Relaxed structures: Fd-3m Ge(100) on P63mc BeO(11-20)

5 cells of Ge(100) on 4 of BeO(11-20), with [031] along [0001]; the film is strained by +4.1% and −2.4% in the plane and −0.6% along its normal. The learned potential PET-MAD placed the film on the substrate, for up to three pairs of terminations. DFT then relaxed up to 6 Å on each side of the interface, with the rest of the substrate held and the rest of the film rigid, and the same atoms of each slab alone.

The interface (Be96Ge80H10O96), relaxed in r2SCAN+rVV10:
282
Lattice="8.7324 0 0 0 9.3139 0 0 0 51.84" pbc="T T F"
O 2.756 0.756 6.589
O 7.123 0.756 6.589
O 0.573 3.904 6.59
O 4.939 3.904 6.59
O 2.756 5.413 6.589
O 7.123 5.413 6.589
O 0.573 8.561 6.59
O 4.939 8.561 6.59
Be 4.259 0.61 6.77
Be 8.625 0.61 6.77
Be 2.075 4.052 6.77
Be 6.441 4.052 6.77
Be 4.259 5.266 6.77
Be 8.625 5.266 6.77
Be 2.075 8.709 6.77
Be 6.441 8.709 6.77
O 0.538 1.551 7.885
Be 2.186 1.57 7.853
O 4.904 1.551 7.885
Be 6.552 1.57 7.853
Be 0.002 3.09 7.853
O 2.72 3.109 7.884
Be 4.368 3.09 7.853
O 7.087 3.109 7.884
O 0.538 6.208 7.885
Be 2.186 6.227 7.853
O 4.904 6.208 7.885
Be 6.552 6.227 7.853
Be 0.002 7.746 7.853
Be 4.368 7.746 7.853
O 2.72 7.766 7.884
O 7.087 7.766 7.884
O 2.716 0.781 9.243
O 7.082 0.781 9.243
O 0.533 3.877 9.243
O 4.899 3.877 9.243
O 2.716 5.438 9.243
O 7.082 5.438 9.243
O 0.533 8.534 9.243
O 4.899 8.534 9.243
Be 4.362 0.772 9.258
Be 8.728 0.772 9.258
Be 2.179 3.886 9.259
Be 6.545 3.886 9.259
Be 4.362 5.429 9.258
Be 8.728 5.429 9.258
Be 2.179 8.543 9.259
Be 6.545 8.543 9.259
O 0.533 1.552 10.58
Be 2.183 1.552 10.58
O 4.899 1.552 10.58
Be 6.549 1.552 10.58
Be 0 3.105 10.58
O 2.716 3.105 10.58
Be 4.366 3.105 10.58
O 7.082 3.105 10.58
O 0.533 6.209 10.58
Be 2.183 6.209 10.58
O 4.899 6.209 10.58
Be 6.549 6.209 10.58
Be 0 7.762 10.58
O 2.716 7.762 10.58
Be 4.366 7.762 10.58
O 7.082 7.762 10.58
Be 0 0.776 11.925
O 2.716 0.776 11.925
Be 4.366 0.776 11.925
O 7.082 0.776 11.925
O 0.533 3.881 11.925
Be 2.183 3.881 11.925
O 4.899 3.881 11.925
Be 6.549 3.881 11.925
Be 0 5.433 11.925
O 2.716 5.433 11.925
Be 4.366 5.433 11.925
O 7.082 5.433 11.925
O 0.533 8.538 11.925
Be 2.183 8.538 11.925
O 4.899 8.538 11.925
Be 6.549 8.538 11.925
O 0.533 1.552 13.269
Be 2.183 1.552 13.269
O 4.899 1.552 13.269
Be 6.549 1.552 13.269
Be 0 3.105 13.269
O 2.716 3.105 13.269
Be 4.366 3.105 13.269
O 7.082 3.105 13.269
O 0.533 6.209 13.269
Be 2.183 6.209 13.269
O 4.899 6.209 13.269
Be 6.549 6.209 13.269
Be 0 7.762 13.269
O 2.716 7.762 13.269
Be 4.366 7.762 13.269
O 7.082 7.762 13.269
Be 0 0.776 14.613
O 2.716 0.776 14.613
Be 4.366 0.776 14.613
O 7.082 0.776 14.613
O 0.533 3.881 14.613
Be 2.183 3.881 14.613
O 4.899 3.881 14.613
Be 6.549 3.881 14.613
Be 0 5.433 14.613
O 2.716 5.433 14.613
Be 4.366 5.433 14.613
O 7.082 5.433 14.613
O 0.533 8.538 14.613
Be 2.183 8.538 14.613
O 4.899 8.538 14.613
Be 6.549 8.538 14.613
O 0.533 1.552 15.958
Be 2.183 1.552 15.958
O 4.899 1.552 15.958
Be 6.549 1.552 15.958
Be 0 3.105 15.958
O 2.716 3.105 15.958
Be 4.366 3.105 15.958
O 7.082 3.105 15.958
O 0.533 6.209 15.958
Be 2.183 6.209 15.958
O 4.899 6.209 15.958
Be 6.549 6.209 15.958
Be 0 7.762 15.958
O 2.716 7.762 15.958
Be 4.366 7.762 15.958
O 7.082 7.762 15.958
O 2.716 0.778 17.299
Be 4.37 0.784 17.301
O 7.085 0.775 17.296
Be 8.728 0.777 17.301
O 0.538 3.881 17.309
Be 2.186 3.878 17.315
O 4.895 3.884 17.299
Be 6.547 3.877 17.305
O 2.713 5.431 17.31
Be 4.368 5.433 17.302
O 7.087 5.429 17.302
Be 8.731 5.429 17.307
O 0.539 8.536 17.299
Be 2.187 8.538 17.301
O 4.901 8.543 17.291
Be 6.55 8.54 17.296
O 0.535 1.55 18.639
Be 2.18 1.558 18.625
O 4.903 1.559 18.625
Be 6.551 1.555 18.643
Be 4.372 3.106 18.645
O 7.089 3.11 18.635
Be 8.728 3.097 18.633
Be 2.185 6.211 18.637
O 4.899 6.209 18.631
Be 6.55 6.205 18.636
O 2.719 7.761 18.642
Be 4.372 7.765 18.617
O 7.086 7.756 18.621
Be 8.726 7.758 18.616
O 2.711 3.115 18.683
O 0.535 6.2 18.674
O 2.727 0.783 19.985
Be 4.386 0.8 20.018
O 7.092 0.759 19.978
Be 8.725 0.76 20.027
O 0.551 3.879 20.038
O 4.896 3.895 19.987
Be 6.552 3.86 20.045
O 2.711 5.439 20.044
Be 4.387 5.431 20.024
O 7.1 5.411 20.007
Be 8.722 5.398 20.038
O 0.559 8.534 19.984
Be 2.206 8.563 20.019
O 4.906 8.559 19.972
Be 6.552 8.551 20.002
Be 2.187 3.899 20.066
Be 2.092 1.659 21.125
Be 8.621 2.904 21.132
Be 4.285 7.641 21.103
Be 8.634 7.654 21.095
O 4.941 6.277 21.243
Be 6.466 6.317 21.188
Be 2.12 6.396 21.163
O 7.14 7.709 21.222
O 0.594 1.553 21.289
O 4.91 1.608 21.253
Be 6.471 1.597 21.271
Be 4.368 3.045 21.259
O 7.133 3.026 21.262
O 2.768 7.765 21.299
O 2.745 3.054 21.407
O 0.579 6.26 21.389
Ge 8.183 5.86 23.29
Ge 6.724 0.414 23.38
Ge 5.153 4.115 23.358
Ge 2.844 3.07 23.644
Ge 4.631 8.502 23.934
Ge 1.041 4.48 24.636
Ge 8.091 8.054 24.589
Ge 2.884 0.74 24.684
Ge 4.631 6.142 24.723
Ge 6.261 2.443 24.802
Ge 1.056 9.08 26.045
Ge 8.084 3.416 26.103
Ge 2.756 5.445 26.149
Ge 6.393 7.161 26.175
Ge 4.531 1.665 26.3
Ge 0.201 1.588 27.515
Ge 7.202 5.262 27.54
Ge 1.898 7.274 27.532
Ge 3.627 3.558 27.562
Ge 5.43 9.035 27.551
Ge 7.167 0.681 28.976
Ge 1.927 2.544 28.976
Ge 5.42 4.406 28.976
Ge 0.181 6.269 28.976
Ge 3.674 8.132 28.976
Ge 2.801 0.681 30.353
Ge 6.294 2.544 30.353
Ge 1.055 4.407 30.353
Ge 4.548 6.269 30.353
Ge 8.04 8.132 30.353
Ge 4.547 1.612 31.788
Ge 8.04 3.475 31.788
Ge 2.801 5.338 31.788
Ge 6.294 7.2 31.788
Ge 1.054 9.063 31.788
Ge 0.181 1.612 33.165
Ge 3.674 3.475 33.165
Ge 7.167 5.338 33.165
Ge 1.928 7.201 33.165
Ge 5.421 9.063 33.165
Ge 7.167 0.681 34.601
Ge 1.927 2.544 34.601
Ge 5.42 4.406 34.601
Ge 0.181 6.269 34.601
Ge 3.674 8.132 34.601
Ge 2.801 0.681 35.977
Ge 6.294 2.544 35.977
Ge 1.055 4.407 35.977
Ge 4.548 6.269 35.977
Ge 8.04 8.132 35.977
Ge 4.547 1.612 37.413
Ge 8.04 3.475 37.413
Ge 2.801 5.338 37.413
Ge 6.294 7.2 37.413
Ge 1.054 9.063 37.413
Ge 0.181 1.612 38.79
Ge 3.674 3.475 38.79
Ge 7.167 5.338 38.79
Ge 1.928 7.201 38.79
Ge 5.421 9.063 38.79
Ge 7.169 0.68 40.225
Ge 1.929 2.543 40.225
Ge 5.422 4.406 40.225
Ge 0.183 6.269 40.225
Ge 3.676 8.131 40.225
Ge 2.805 0.681 41.607
Ge 6.298 2.544 41.607
Ge 1.059 4.407 41.607
Ge 4.552 6.269 41.607
Ge 8.045 8.132 41.607
Ge 4.552 1.613 43.036
Ge 8.044 3.475 43.036
Ge 2.805 5.338 43.036
Ge 6.298 7.201 43.036
Ge 1.059 9.064 43.036
Ge 0.192 1.615 44.378
Ge 3.685 3.478 44.378
Ge 7.178 5.34 44.378
Ge 1.939 7.203 44.378
Ge 5.432 9.066 44.378
H 6.543 0.182 45.317
H 7.823 1.191 45.334
H 1.303 2.045 45.317
H 2.584 3.054 45.334
H 4.796 3.907 45.317
H 6.077 4.917 45.334
H 8.289 5.77 45.317
H 0.837 6.779 45.334
H 3.05 7.633 45.317
H 4.33 8.642 45.334

The strained slab of Fd-3m Ge(100) alone (Ge80H10), relaxed in r2SCAN+rVV10:
90
Lattice="8.7324 0 0 0 9.3139 0 0 0 35.84" pbc="T T F"
Ge 2.522 2.783 6.825
Ge 3.238 7.908 6.832
Ge 6.367 0.323 7.165
Ge 4.574 3.97 7.619
Ge 1.129 6.722 7.568
Ge 2.866 0.687 8.294
Ge 1.245 4.346 8.342
Ge 6.401 2.489 8.362
Ge 4.5 6.35 8.354
Ge 8.101 8.273 8.383
Ge 4.611 1.473 9.847
Ge 8.136 3.503 9.777
Ge 6.371 7.155 9.773
Ge 1.133 9.186 9.844
Ge 2.87 5.349 9.942
Ge 0.23 1.664 11.241
Ge 3.764 3.414 11.231
Ge 7.249 5.325 11.198
Ge 1.981 7.272 11.237
Ge 5.527 8.992 11.24
Ge 7.242 0.677 12.666
Ge 2.002 2.54 12.666
Ge 5.495 4.403 12.666
Ge 0.256 6.265 12.666
Ge 3.749 8.128 12.666
Ge 2.876 0.677 14.043
Ge 6.369 2.54 14.043
Ge 1.13 4.403 14.043
Ge 4.623 6.266 14.043
Ge 8.116 8.128 14.043
Ge 4.622 1.608 15.478
Ge 8.115 3.471 15.478
Ge 2.876 5.334 15.478
Ge 6.369 7.197 15.478
Ge 1.129 9.059 15.478
Ge 0.256 1.609 16.855
Ge 3.749 3.471 16.855
Ge 7.242 5.334 16.855
Ge 2.003 7.197 16.855
Ge 5.496 9.06 16.855
Ge 7.242 0.677 18.29
Ge 2.002 2.54 18.29
Ge 5.495 4.403 18.29
Ge 0.256 6.265 18.29
Ge 3.749 8.128 18.29
Ge 2.876 0.677 19.667
Ge 6.369 2.54 19.667
Ge 1.13 4.403 19.667
Ge 4.623 6.266 19.667
Ge 8.116 8.128 19.667
Ge 4.622 1.608 21.103
Ge 8.115 3.471 21.103
Ge 2.876 5.334 21.103
Ge 6.369 7.197 21.103
Ge 1.129 9.059 21.103
Ge 0.256 1.609 22.479
Ge 3.749 3.471 22.479
Ge 7.242 5.334 22.479
Ge 2.003 7.197 22.479
Ge 5.496 9.06 22.479
Ge 7.244 0.676 23.914
Ge 2.004 2.539 23.914
Ge 5.497 4.402 23.914
Ge 0.258 6.265 23.914
Ge 3.751 8.127 23.914
Ge 2.88 0.677 25.297
Ge 6.373 2.54 25.297
Ge 1.134 4.403 25.297
Ge 4.627 6.266 25.297
Ge 8.12 8.129 25.297
Ge 4.627 1.609 26.725
Ge 8.12 3.472 26.725
Ge 2.88 5.334 26.725
Ge 6.373 7.197 26.725
Ge 1.134 9.06 26.725
Ge 0.267 1.611 28.067
Ge 3.76 3.474 28.067
Ge 7.253 5.337 28.067
Ge 2.014 7.2 28.067
Ge 5.507 9.062 28.067
H 6.618 0.178 29.007
H 7.898 1.187 29.024
H 1.378 2.041 29.007
H 2.659 3.05 29.024
H 4.871 3.904 29.007
H 6.152 4.913 29.024
H 8.364 5.766 29.007
H 0.912 6.776 29.024
H 3.125 7.629 29.007
H 4.405 8.638 29.024
